Relaxed structures: Fd-3m LuIr2(100) on Pca21 ZrO2(100)

1 cell of LuIr2(100) on 1 of ZrO2(100), with [01-1] along [010]; the film is strained by −3.2% and −3.6% in the plane and +4.4% along its normal. The learned potential PET-MAD placed the film on the substrate, for up to three pairs of terminations. DFT then relaxed up to 6 Å on each side of the interface, with the rest of the substrate held and the rest of the film rigid, and the same atoms of each slab alone.

The interface (14 Ir, 7 Lu, 28 O and 14 Zr atoms), relaxed in r2SCAN+rVV10:
63
Lattice="5.0641 0 0 0 5.0854 0 0 0 46.08" pbc="T T F"
O 0.026 3.837 7.073
O 2.509 1.144 7.256
Zr 1.216 2.555 8.023
Zr 3.831 5.036 8.179
O 2.74 3.485 8.878
O 0.097 1.267 9.134
O 0.111 3.8 9.671
O 2.765 0.863 10.001
Zr 3.851 2.543 10.62
Zr 1.19 5.065 10.907
O 2.205 3.311 11.503
O 4.886 1.264 11.921
O 4.88 3.803 12.243
O 2.175 0.709 12.714
Zr 1.179 2.551 13.25
Zr 3.885 0.008 13.574
O 2.889 3.252 14.11
O 0.195 1.272 14.638
O 0.195 3.814 14.822
O 2.889 0.709 15.35
Zr 3.885 2.551 15.886
Zr 1.179 0.008 16.21
O 2.175 3.252 16.746
O 4.869 1.272 17.273
O 4.869 3.814 17.458
O 2.175 0.709 17.985
Zr 1.179 2.551 18.521
Zr 3.885 0.008 18.846
O 2.889 3.252 19.382
O 0.186 1.267 19.87
O 0.195 3.814 20.12
O 2.874 0.726 20.632
Zr 3.884 2.54 21.164
Zr 1.206 5.063 21.484
O 2.227 3.296 22.078
O 4.905 1.223 22.441
O 4.878 3.779 22.773
O 2.171 0.753 23.365
Zr 1.118 2.507 23.856
Zr 3.891 5.064 24.052
O 2.753 3.463 24.802
O 4.66 1.559 24.954
Ir 1.154 4.128 26.121
Lu 3.821 2.709 26.536
Ir 4.908 0.292 27.821
Ir 2.363 0.546 27.91
Lu 1.191 2.97 28.71
Ir 3.744 1.801 29.73
Ir 3.672 4.33 29.775
Lu 1.166 0.48 30.685
Ir 5.005 3.048 31.645
Ir 2.452 3.035 31.694
Lu 3.708 0.496 32.648
Ir 1.176 1.766 33.616
Ir 1.177 4.309 33.616
Lu 3.7 3.035 34.553
Ir 2.506 0.495 35.507
Ir 5.035 0.487 35.627
Lu 1.123 3.031 36.463
Ir 3.664 4.258 37.445
Ir 3.67 1.79 37.464
Lu 1.091 0.484 38.411
Ir 1.958 3.022 38.991

The strained slab of Fd-3m LuIr2(100) alone (14 Ir and 7 Lu atoms), relaxed in r2SCAN+rVV10:
21
Lattice="5.0641 0 0 0 5.0854 0 0 0 25.92" pbc="T T F"
Ir 1.192 3.865 6.626
Lu 3.723 2.892 7.2
Ir 2.434 0.45 8.17
Ir 5.018 0.447 8.172
Lu 1.19 2.939 9.113
Ir 3.721 1.767 10.036
Ir 3.722 4.283 10.032
Lu 1.194 0.453 11.014
Ir 2.457 3.027 11.995
Ir 4.995 3.03 11.997
Lu 3.736 0.485 12.964
Ir 1.203 1.755 13.932
Ir 1.205 4.298 13.932
Lu 3.728 3.024 14.869
Ir 2.533 0.484 15.823
Ir 5.062 0.476 15.943
Lu 1.15 3.02 16.779
Ir 3.697 1.779 17.78
Ir 3.692 4.247 17.761
Lu 1.118 0.473 18.727
Ir 1.985 3.01 19.307

The interface (14 Ir, 7 Lu, 28 O and 14 Zr atoms), relaxed in r2SCAN+rVV10:
63
Lattice="5.0641 0 0 0 5.0854 0 0 0 44.8" pbc="T T F"
O 0.026 3.837 6.548
O 2.509 1.144 6.73
Zr 1.216 2.555 7.497
Zr 3.831 5.036 7.653
O 2.74 3.485 8.352
O 0.097 1.267 8.609
O 0.111 3.8 9.146
O 2.765 0.863 9.475
Zr 3.851 2.543 10.094
Zr 1.19 5.065 10.382
O 2.205 3.311 10.977
O 4.886 1.264 11.396
O 4.88 3.803 11.717
O 2.175 0.709 12.188
Zr 1.179 2.551 12.724
Zr 3.885 0.008 13.049
O 2.889 3.252 13.585
O 0.195 1.272 14.112
O 0.195 3.814 14.296
O 2.889 0.709 14.824
Zr 3.885 2.551 15.36
Zr 1.179 0.008 15.684
O 2.175 3.252 16.221
O 4.869 1.272 16.748
O 4.869 3.814 16.932
O 2.175 0.709 17.46
Zr 1.179 2.551 17.996
Zr 3.885 0.008 18.32
O 2.889 3.252 18.856
O 0.187 1.27 19.343
O 0.178 3.821 19.625
O 2.873 0.739 20.104
Zr 3.881 2.54 20.648
Zr 1.19 0.006 20.964
O 2.21 3.298 21.494
O 4.938 1.296 21.92
O 4.929 3.878 22.395
O 2.226 0.772 22.799
Zr 1.223 2.517 23.268
Zr 3.873 0.041 23.696
O 2.753 3.415 24.194
O 4.889 1.659 24.456
Lu 3.704 2.615 25.901
Ir 5.027 4.928 26.643
Ir 2.382 0.213 26.728
Lu 1.195 2.606 27.874
Ir 3.834 1.325 28.62
Ir 3.673 3.901 28.657
Lu 1.224 0.067 29.679
Ir 2.488 2.558 30.58
Ir 5.019 2.651 30.583
Lu 3.754 0.058 31.559
Ir 1.221 1.329 32.527
Ir 1.223 3.871 32.527
Lu 3.754 2.599 33.497
Ir 2.483 0.058 34.465
Ir 5.04 0.057 34.477
Lu 1.223 2.597 35.492
Ir 3.757 3.862 36.344
Ir 3.756 1.313 36.366
Lu 1.226 0.054 37.553
Ir 2.467 2.595 38.23
Ir 5.049 2.596 38.226

The strained slab of Fd-3m LuIr2(100) alone (14 Ir and 7 Lu atoms), relaxed in r2SCAN+rVV10:
21
Lattice="5.0641 0 0 0 5.0854 0 0 0 25.6" pbc="T T F"
Lu 3.771 2.609 6.657
Ir 0.03 0.114 7.457
Ir 2.45 0.117 7.454
Lu 1.239 2.624 8.585
Ir 3.769 3.877 9.301
Ir 3.771 1.321 9.383
Lu 1.238 0.092 10.401
Ir 2.507 2.654 11.311
Ir 5.035 2.655 11.309
Lu 3.77 0.115 12.281
Ir 1.237 1.385 13.249
Ir 1.239 3.928 13.249
Lu 3.771 2.655 14.219
Ir 2.5 0.115 15.187
Ir 5.056 0.114 15.199
Lu 1.239 2.653 16.214
Ir 3.772 1.37 17.088
Ir 3.773 3.919 17.066
Lu 1.243 0.11 18.275
Ir 0.001 2.652 18.948
Ir 2.483 2.651 18.952

The interface (14 Ir, 7 Lu, 28 O and 14 Zr atoms), relaxed in r2SCAN+rVV10:
63
Lattice="5.0641 0 0 0 5.0854 0 0 0 44.8" pbc="T T F"
O 0.026 3.837 6.598
O 2.509 1.144 6.781
Zr 1.216 2.555 7.548
Zr 3.831 5.036 7.704
O 2.74 3.485 8.403
O 0.097 1.267 8.659
O 0.111 3.8 9.196
O 2.765 0.863 9.526
Zr 3.851 2.543 10.145
Zr 1.19 5.065 10.432
O 2.205 3.311 11.028
O 4.886 1.264 11.446
O 4.88 3.803 11.768
O 2.175 0.709 12.239
Zr 1.179 2.551 12.775
Zr 3.885 0.008 13.099
O 2.889 3.252 13.635
O 0.195 1.272 14.162
O 0.195 3.814 14.347
O 2.889 0.709 14.874
Zr 3.885 2.551 15.41
Zr 1.179 0.008 15.735
O 2.175 3.252 16.271
O 4.869 1.272 16.798
O 4.869 3.814 16.983
O 2.175 0.709 17.51
Zr 1.179 2.551 18.046
Zr 3.885 0.008 18.371
O 2.889 3.252 18.907
O 0.192 1.257 19.387
O 0.204 3.794 19.672
O 2.861 0.778 20.087
Zr 3.88 2.524 20.707
Zr 1.212 0.013 20.997
O 2.424 3.539 21.771
O 4.952 1.252 21.95
O 4.968 3.771 22.307
O 2.357 1.017 22.635
Zr 1.117 2.436 23.417
Zr 3.697 4.874 23.455
O 2.121 4.045 24.436
O 0.043 0.809 24.461
Ir 4.775 2.516 25.788
Ir 2.308 2.466 26.04
Lu 1.072 5.009 26.147
Ir 3.808 3.84 27.686
Ir 3.527 1.21 27.843
Lu 1.071 2.468 28.574
Ir 2.389 4.972 29.707
Ir 4.948 4.968 29.708
Lu 3.647 2.443 30.593
Ir 1.13 1.147 31.634
Ir 1.128 3.69 31.634
Lu 3.661 4.963 32.603
Ir 2.399 2.423 33.58
Ir 4.927 2.418 33.581
Lu 1.129 4.961 34.451
Ir 3.663 1.126 35.515
Ir 3.666 3.696 35.526
Lu 1.131 2.417 36.32
Ir 2.337 4.958 37.458
Ir 5.002 4.961 37.45
Lu 3.661 2.411 38.222

The strained slab of Fd-3m LuIr2(100) alone (14 Ir and 7 Lu atoms), relaxed in r2SCAN+rVV10:
21
Lattice="5.0641 0 0 0 5.0854 0 0 0 25.6" pbc="T T F"
Ir 2.419 2.491 6.669
Ir 4.993 2.491 6.668
Lu 1.173 5.034 7.366
Ir 3.704 1.214 8.527
Ir 3.706 3.768 8.528
Lu 1.174 2.49 9.364
Ir 2.408 5.034 10.383
Ir 5.003 5.035 10.383
Lu 3.706 2.493 11.338
Ir 1.175 1.22 12.355
Ir 1.173 3.763 12.355
Lu 3.705 5.036 13.325
Ir 2.443 2.496 14.301
Ir 4.972 2.491 14.302
Lu 1.174 5.034 15.172
Ir 3.708 1.199 16.236
Ir 3.711 3.77 16.247
Lu 1.175 2.49 17.041
Ir 2.382 5.031 18.179
Ir 5.046 5.034 18.172
Lu 3.706 2.485 18.944
